Relaxed structures: R32 Ni3S2(01-12) on Fm-3m LaH2(110)

1 cell of Ni3S2(01-12) on 1 of LaH2(110), with [01-1-1] along [1-10]; the film is strained by −0.1% and −0.6% in the plane and +0.5% along its normal. The learned potential PET-MAD placed the film on the substrate, for up to three pairs of terminations. DFT then relaxed up to 6 Å on each side of the interface, with the rest of the substrate held and the rest of the film rigid, and the same atoms of each slab alone.

The interface (12 H, 6 La, 15 Ni and 10 S atoms), relaxed in r2SCAN+rVV10:
43
Lattice="3.9957 0 0 0 5.6508 0 0 0 38.4" pbc="T T F"
H 0.001 1.511 6.811
H 3.993 4.144 6.814
La 2.001 2.832 7.046
La 3.992 0.003 8.785
H 1.989 1.391 8.836
H 1.993 4.267 8.835
H 3.993 1.398 10.832
La 1.998 2.827 10.827
H 3.991 4.256 10.833
La 0.004 0.005 12.803
H 2 1.432 12.8
H 2 4.203 12.855
H 3.988 1.522 14.591
H 3.995 4.196 14.727
La 1.99 2.757 14.891
H 1.983 0.383 15.174
H 1.978 4.513 16.738
La 3.95 5.569 16.789
S 0.052 2.653 17.245
Ni 2.097 3.499 17.931
Ni 1.014 1.586 18.878
Ni 0.071 3.804 19.46
S 0.089 0.206 20.153
S 2.112 3.103 20.157
Ni 2.154 0.988 20.883
Ni 1.148 4.479 21.59
Ni 0.137 0.971 22.32
S 2.147 0.256 23.024
S 0.18 3.08 23.043
Ni 2.194 3.799 23.728
Ni 1.183 1.646 24.462
Ni 0.172 3.798 25.197
S 0.219 0.255 25.913
S 2.187 3.082 25.882
Ni 2.236 0.975 26.601
Ni 1.209 4.471 27.343
Ni 0.224 1 28.059
S 2.256 0.248 28.728
S 0.226 3.099 28.791
Ni 2.22 3.881 29.508
Ni 1.422 1.627 30.065
Ni 0.144 3.473 30.932
S 2.146 2.997 31.596

The slab of Fm-3m LaH2(110) alone (12 H and 6 La atoms), relaxed in r2SCAN+rVV10:
18
Lattice="3.9957 0 0 0 5.6508 0 0 0 23.04" pbc="T T F"
H 0.001 1.511 6.512
H 3.993 4.144 6.515
La 2.001 2.832 6.747
La 3.992 0.003 8.486
H 1.989 1.391 8.537
H 1.993 4.267 8.536
H 3.993 1.398 10.533
La 1.998 2.827 10.528
H 3.991 4.256 10.534
La 3.995 0.001 12.515
H 1.997 1.431 12.513
H 1.997 4.223 12.514
H 0 1.428 14.527
La 1.998 2.826 14.546
H 0 4.224 14.526
La 0.001 0 16.338
H 2 1.327 16.497
H 1.999 4.32 16.502

The strained slab of R32 Ni3S2(01-12) alone (15 Ni and 10 S atoms), relaxed in r2SCAN+rVV10:
25
Lattice="3.9957 0 0 0 5.6508 0 0 0 28" pbc="T T F"
S 0.222 2.919 6.896
Ni 2.221 3.465 7.539
Ni 1.01 1.571 8.396
Ni 0.16 3.801 8.971
S 0.126 0.206 9.719
S 2.164 3.075 9.694
Ni 2.169 0.961 10.419
Ni 1.17 4.437 11.124
Ni 0.152 0.94 11.86
S 2.164 0.216 12.562
S 0.2 3.043 12.578
Ni 2.214 3.762 13.263
Ni 1.203 1.609 13.997
Ni 0.193 3.761 14.732
S 0.239 0.218 15.448
S 2.207 3.045 15.417
Ni 2.256 0.937 16.136
Ni 1.23 4.434 16.878
Ni 0.244 0.963 17.594
S 2.276 0.211 18.263
S 0.247 3.062 18.325
Ni 2.241 3.844 19.043
Ni 1.443 1.59 19.6
Ni 0.165 3.436 20.467
S 2.166 2.96 21.131

The interface (12 H, 6 La, 15 Ni and 10 S atoms), relaxed in r2SCAN+rVV10:
43
Lattice="3.9957 0 0 0 5.6508 0 0 0 38.4" pbc="T T F"
H 0.001 1.511 7.172
H 3.993 4.144 7.176
La 2.001 2.832 7.408
La 3.992 0.003 9.147
H 1.989 1.391 9.197
H 1.993 4.267 9.196
H 3.993 1.398 11.193
La 1.998 2.827 11.189
H 3.991 4.256 11.194
H 1.986 4.268 13.093
La 3.981 0.004 13.161
H 1.983 1.418 13.155
H 3.958 1.467 15.119
La 1.943 2.885 15.1
H 3.945 4.139 15.105
H 1.957 5.342 15.408
H 1.889 1.405 16.875
La 3.966 5.599 17.123
Ni 2.608 2.138 18.011
Ni 1.739 4.221 18.815
S 3.76 3.47 19.284
S 1.868 0.614 19.509
Ni 3.873 1.389 20.097
Ni 2.916 4.871 20.913
Ni 1.863 1.395 21.617
S 3.886 0.667 22.305
S 1.923 3.496 22.326
Ni 3.941 4.213 23.028
Ni 2.928 2.051 23.746
Ni 1.918 4.204 24.481
S 1.964 0.66 25.197
S 3.932 3.487 25.166
Ni 3.978 1.379 25.882
Ni 2.982 4.871 26.626
Ni 1.96 1.39 27.337
S 3.97 0.669 28.015
S 2.034 3.494 28.078
Ni 0.068 4.22 28.789
Ni 2.983 2.065 29.464
Ni 2.094 4.249 30.314
S 0.086 3.43 30.854
S 2.345 0.632 31.1
Ni 0.384 1.349 31.301

The strained slab of R32 Ni3S2(01-12) alone (15 Ni and 10 S atoms), relaxed in r2SCAN+rVV10:
25
Lattice="3.9957 0 0 0 5.6508 0 0 0 26.88" pbc="T T F"
Ni 2.41 2.043 6.92
Ni 1.63 4.148 7.621
S 3.663 3.463 7.835
S 1.739 0.533 8.136
Ni 3.833 1.384 8.796
Ni 2.89 4.865 9.555
Ni 1.846 1.372 10.251
S 3.87 0.647 10.939
S 1.911 3.474 10.965
Ni 3.93 4.191 11.669
Ni 2.913 2.027 12.384
Ni 1.903 4.179 13.119
S 1.949 0.636 13.835
S 3.917 3.462 13.804
Ni 3.963 1.354 14.52
Ni 2.967 4.846 15.264
Ni 1.945 1.365 15.975
S 3.955 0.644 16.653
S 2.019 3.469 16.716
Ni 0.053 4.195 17.427
Ni 2.967 2.04 18.102
Ni 2.079 4.224 18.952
S 0.071 3.405 19.492
S 2.33 0.608 19.738
Ni 0.369 1.325 19.939

The interface (12 H, 6 La, 15 Ni and 10 S atoms), relaxed in r2SCAN+rVV10:
43
Lattice="3.9957 0 0 0 5.6508 0 0 0 38.4" pbc="T T F"
H 0.001 1.511 6.849
H 3.993 4.144 6.852
La 2.001 2.832 7.084
La 3.992 0.003 8.823
H 1.989 1.391 8.874
H 1.993 4.267 8.873
H 3.993 1.398 10.87
La 1.998 2.827 10.865
H 3.991 4.256 10.871
La 0.01 0.012 12.822
H 2.009 1.403 12.847
H 2.008 4.261 12.863
H 0.031 1.505 14.826
La 2.032 2.828 14.863
H 0.028 4.272 14.859
H 2.032 0.706 15.746
H 2.012 4.319 16.604
La 0.03 0.132 16.925
Ni 2.021 3.601 18.009
S 0.008 2.789 18.495
S 2.055 0.004 19.064
Ni 0.077 0.844 19.711
Ni 3.086 4.155 20.295
Ni 2.074 0.733 21.149
S 2.126 2.826 21.787
S 0.08 5.636 21.791
Ni 0.139 3.546 22.467
Ni 3.13 1.398 23.233
Ni 2.119 3.552 23.947
S 0.137 2.836 24.632
S 2.165 0.009 24.663
Ni 0.183 0.727 25.348
Ni 3.168 4.226 26.082
Ni 2.157 0.734 26.806
S 0.172 0.018 27.493
S 2.232 2.837 27.534
Ni 0.262 3.563 28.222
Ni 3.18 1.394 28.94
Ni 2.272 3.591 29.698
S 0.328 2.773 30.289
S 2.433 0.018 30.651
Ni 0.482 0.773 30.877
Ni 3.751 4.3 31.527

The strained slab of R32 Ni3S2(01-12) alone (15 Ni and 10 S atoms), relaxed in r2SCAN+rVV10:
25
Lattice="3.9957 0 0 0 5.6508 0 0 0 26.88" pbc="T T F"
S 3.45 2.648 7.061
Ni 1.393 3.388 7.411
S 1.987 5.469 7.359
Ni 0.039 0.723 7.908
Ni 3.209 4.165 8.755
Ni 2.095 0.726 9.408
S 0.128 0.018 10.148
S 2.176 2.839 10.225
Ni 0.2 3.566 10.905
Ni 3.153 1.387 11.598
Ni 2.158 3.55 12.352
S 0.176 2.834 13.037
S 2.204 0.007 13.068
Ni 0.222 0.725 13.753
Ni 3.206 4.223 14.487
Ni 2.196 0.732 15.211
S 0.211 0.016 15.898
S 2.271 2.835 15.939
Ni 0.3 3.561 16.627
Ni 3.219 1.392 17.345
Ni 2.31 3.589 18.103
S 0.367 2.771 18.694
S 2.472 0.016 19.056
Ni 0.52 0.771 19.282
Ni 3.79 4.297 19.933
